Relaxed structures: Fm-3m CaF2(111) on Pmn21 Cu2HgSiSe4(010)

4 cells of CaF2(111) on 1 of Cu2HgSiSe4(010), with [1-21] along [001]; the film is strained by +4.3% and −1.1% in the plane and −1.3% along its normal. The learned potential PET-MAD placed the film on the substrate, for up to three pairs of terminations. DFT then relaxed up to 6 Å on each side of the interface, with the rest of the substrate held and the rest of the film rigid, and the same atoms of each slab alone.

The interface (24 Ca, 16 Cu, 48 F, 8 Hg, 32 Se and 8 Si atoms), relaxed in r2SCAN+rVV10:
136
Lattice="6.5741 0 0 0 8.0027 0 0 0 57.6" pbc="T T F"
Se 0.906 2.204 6.774
Se 0.906 5.802 6.777
Se 4.384 3.998 7.504
Cu 3.06 2.074 7.648
Cu 3.062 5.92 7.644
Si 0.088 4.004 7.913
Hg 0.127 0.005 8.069
Se 3.989 7.999 8.209
Hg 3.29 3.996 10.039
Se 0.615 4.004 10.163
Si 3.332 -0.001 10.395
Se 1.048 0 10.593
Cu 0.007 2.009 11.34
Cu 0.007 5.994 11.34
Se 4.195 1.814 11.472
Se 4.195 6.189 11.472
Se 0.908 2.187 13.585
Se 0.908 5.815 13.585
Cu 3.294 1.993 13.716
Cu 3.294 6.01 13.716
Se 4.335 4.001 14.487
Si 0.053 4.001 14.703
Se 3.908 0 14.898
Hg 6.564 0 14.887
Se 0.621 4.001 16.931
Hg 3.277 4.001 16.942
Si 3.34 0 17.126
Se 1.048 0 17.342
Cu 0.007 2.009 18.112
Cu 0.007 5.994 18.112
Se 4.195 1.814 18.244
Se 4.195 6.189 18.244
Se 0.908 2.187 20.357
Se 0.908 5.815 20.357
Cu 3.294 1.993 20.488
Cu 3.294 6.01 20.488
Se 4.335 4.001 21.259
Si 0.053 4.001 21.475
Se 3.908 0 21.67
Hg 6.564 0 21.659
Se 0.621 4.001 23.703
Hg 3.277 4.001 23.714
Si 3.34 0 23.898
Se 1.048 0 24.114
Cu 0.007 2.009 24.884
Cu 0.007 5.994 24.884
Se 4.195 1.814 25.016
Se 4.195 6.189 25.016
Se 0.908 2.187 27.129
Se 0.908 5.815 27.129
Cu 3.286 1.981 27.252
Cu 3.286 6.024 27.253
Se 4.354 4.002 27.955
Si 0.06 4.002 28.253
Se 3.934 0.002 28.404
Hg 0.023 8.002 28.475
Hg 3.353 4.016 30.396
Se 0.681 4.008 30.481
Si 3.385 0.011 30.63
Se 1.088 0.007 30.94
Cu 6.493 1.986 31.427
Cu 6.493 6.03 31.428
Se 4.166 1.849 31.725
Se 4.166 6.176 31.728
F 0.469 2.095 33.641
F 0.472 5.929 33.637
F 3.719 4.015 33.938
F 3.662 0.015 34.167
Ca 5.868 0.019 34.583
Ca 2.639 2.03 34.571
Ca 5.91 4.017 34.6
Ca 2.64 6.002 34.571
F 1.409 0.012 35.328
F 4.92 2.037 35.342
F 4.923 5.998 35.341
F 1.501 4.015 35.355
F 5.842 0.018 36.913
F 2.6 2.008 36.864
F 5.869 4.018 36.921
F 2.601 6.026 36.864
Ca 1.491 0.016 37.644
Ca 4.788 2.014 37.658
Ca 1.498 4.018 37.66
Ca 4.788 6.022 37.657
F 3.682 0.017 38.421
F 0.424 2.015 38.41
F 3.688 4.018 38.414
F 0.424 6.021 38.41
F 1.453 0.018 39.979
F 4.74 2.018 39.979
F 1.453 4.019 39.979
F 4.74 6.02 39.979
Ca 3.658 0.018 40.74
Ca 0.371 2.018 40.74
Ca 3.658 4.019 40.74
Ca 0.371 6.02 40.74
F 5.863 0.016 41.501
F 2.576 2.017 41.501
F 5.863 4.017 41.501
F 2.576 6.018 41.501
F 3.644 0.018 43.071
F 0.357 2.018 43.071
F 3.644 4.019 43.071
F 0.357 6.02 43.071
Ca 5.849 0.018 43.832
Ca 2.562 2.018 43.832
Ca 5.849 4.019 43.832
Ca 2.562 6.02 43.832
F 1.48 0.016 44.593
F 4.767 2.017 44.593
F 1.48 4.017 44.593
F 4.767 6.018 44.593
F 5.801 0.015 46.163
F 2.514 2.016 46.163
F 5.801 4.016 46.163
F 2.514 6.017 46.163
Ca 1.424 0.016 46.927
Ca 4.711 2.017 46.927
Ca 1.424 4.018 46.927
Ca 4.711 6.018 46.927
F 3.625 0.014 47.692
F 0.338 2.015 47.692
F 3.625 4.016 47.692
F 0.338 6.016 47.692
F 1.374 0.014 49.233
F 4.661 2.014 49.233
F 1.374 4.015 49.233
F 4.661 6.016 49.233
Ca 3.576 0.012 50.005
Ca 0.289 2.013 50.005
Ca 3.576 4.013 50.005
Ca 0.289 6.014 50.005
F 5.757 0.014 50.789
F 2.47 2.015 50.789
F 5.757 4.015 50.789
F 2.47 6.016 50.789

The slab of Pmn21 Cu2HgSiSe4(010) alone (16 Cu, 8 Hg, 32 Se and 8 Si atoms), relaxed in r2SCAN+rVV10:
64
Lattice="6.5741 0 0 0 8.0027 0 0 0 38.4" pbc="T T F"
Se 0.906 2.204 6.673
Se 0.906 5.802 6.675
Se 4.384 3.998 7.402
Cu 3.06 2.074 7.546
Cu 3.062 5.92 7.543
Si 0.088 4.004 7.811
Hg 0.127 0.005 7.967
Se 3.989 7.999 8.107
Hg 3.29 3.996 9.937
Se 0.615 4.004 10.062
Si 3.332 -0.001 10.294
Se 1.048 0 10.492
Cu 0.007 2.009 11.239
Cu 0.007 5.994 11.239
Se 4.195 1.814 11.37
Se 4.195 6.189 11.37
Se 0.908 2.187 13.483
Se 0.908 5.815 13.483
Cu 3.294 1.993 13.615
Cu 3.294 6.01 13.615
Se 4.335 4.001 14.385
Si 0.053 4.001 14.601
Se 3.908 0 14.796
Hg 6.564 0 14.785
Se 0.621 4.001 16.829
Hg 3.277 4.001 16.84
Si 3.34 0 17.024
Se 1.048 0 17.24
Cu 0.007 2.009 18.011
Cu 0.007 5.994 18.011
Se 4.195 1.814 18.142
Se 4.195 6.189 18.142
Se 0.908 2.187 20.256
Se 0.908 5.815 20.256
Cu 3.294 1.993 20.387
Cu 3.294 6.01 20.387
Se 4.335 4.001 21.157
Si 0.053 4.001 21.373
Se 3.908 0 21.568
Hg 6.564 0 21.558
Se 0.621 4.001 23.602
Hg 3.277 4.001 23.612
Si 3.34 0 23.797
Se 1.048 0 24.012
Cu 0.007 2.009 24.783
Cu 0.007 5.994 24.783
Se 4.195 1.814 24.914
Se 4.195 6.189 24.914
Se 0.908 2.187 27.028
Se 0.908 5.815 27.028
Cu 3.295 1.982 27.161
Cu 3.294 6.02 27.161
Se 4.333 4.001 27.908
Si 0.048 4.002 28.121
Se 3.916 0 28.334
Hg 0.029 0 28.442
Se 0.716 4.001 30.31
Hg 3.445 4.009 30.433
Si 3.387 0.004 30.576
Cu 6.357 1.917 30.859
Cu 6.357 6.083 30.861
Se 1.095 0 30.986
Se 4.197 1.801 31.726
Se 4.199 6.212 31.73

The strained slab of Fm-3m CaF2(111) alone (24 Ca and 48 F atoms), relaxed in r2SCAN+rVV10:
72
Lattice="6.5741 0 0 0 8.0027 0 0 0 30.24" pbc="T T F"
F 3.777 0.028 6.619
F 0.49 2.028 6.62
F 3.777 4.031 6.62
F 0.489 6.029 6.618
Ca 5.955 0.024 7.403
Ca 2.669 2.023 7.404
Ca 5.956 4.026 7.403
Ca 2.668 6.025 7.403
F 1.585 0.023 8.174
F 4.874 2.025 8.174
F 1.586 4.027 8.174
F 4.873 6.027 8.174
F 5.905 0.026 9.715
F 2.618 2.024 9.715
F 5.904 4.027 9.714
F 2.619 6.027 9.714
Ca 1.528 0.024 10.479
Ca 4.816 2.022 10.479
Ca 1.528 4.025 10.478
Ca 4.815 6.023 10.479
F 3.727 0.024 11.242
F 0.441 2.025 11.242
F 3.728 4.025 11.241
F 0.44 6.026 11.242
F 1.473 0.024 12.813
F 4.76 2.025 12.813
F 1.473 4.026 12.813
F 4.76 6.026 12.813
Ca 3.679 0.024 13.573
Ca 0.392 2.025 13.573
Ca 3.679 4.025 13.573
Ca 0.392 6.026 13.573
F 5.884 0.022 14.334
F 2.597 2.023 14.334
F 5.884 4.024 14.334
F 2.597 6.024 14.334
F 3.665 0.024 15.904
F 0.378 2.025 15.904
F 3.665 4.026 15.904
F 0.378 6.026 15.904
Ca 5.87 0.024 16.665
Ca 2.583 2.025 16.665
Ca 5.87 4.025 16.665
Ca 2.583 6.026 16.665
F 1.501 0.022 17.426
F 4.788 2.023 17.426
F 1.501 4.024 17.426
F 4.788 6.024 17.426
F 5.822 0.021 18.996
F 2.535 2.022 18.996
F 5.822 4.023 18.996
F 2.535 6.024 18.996
Ca 1.445 0.023 19.76
Ca 4.732 2.023 19.76
Ca 1.445 4.024 19.76
Ca 4.732 6.025 19.76
F 3.646 0.021 20.525
F 0.359 2.021 20.525
F 3.646 4.022 20.525
F 0.359 6.023 20.525
F 1.395 0.02 22.067
F 4.681 2.021 22.067
F 1.395 4.021 22.067
F 4.681 6.022 22.067
Ca 3.596 0.018 22.838
Ca 0.309 2.019 22.838
Ca 3.596 4.02 22.838
Ca 0.309 6.02 22.838
F 5.778 0.02 23.622
F 2.491 2.021 23.622
F 5.778 4.022 23.622
F 2.491 6.022 23.622
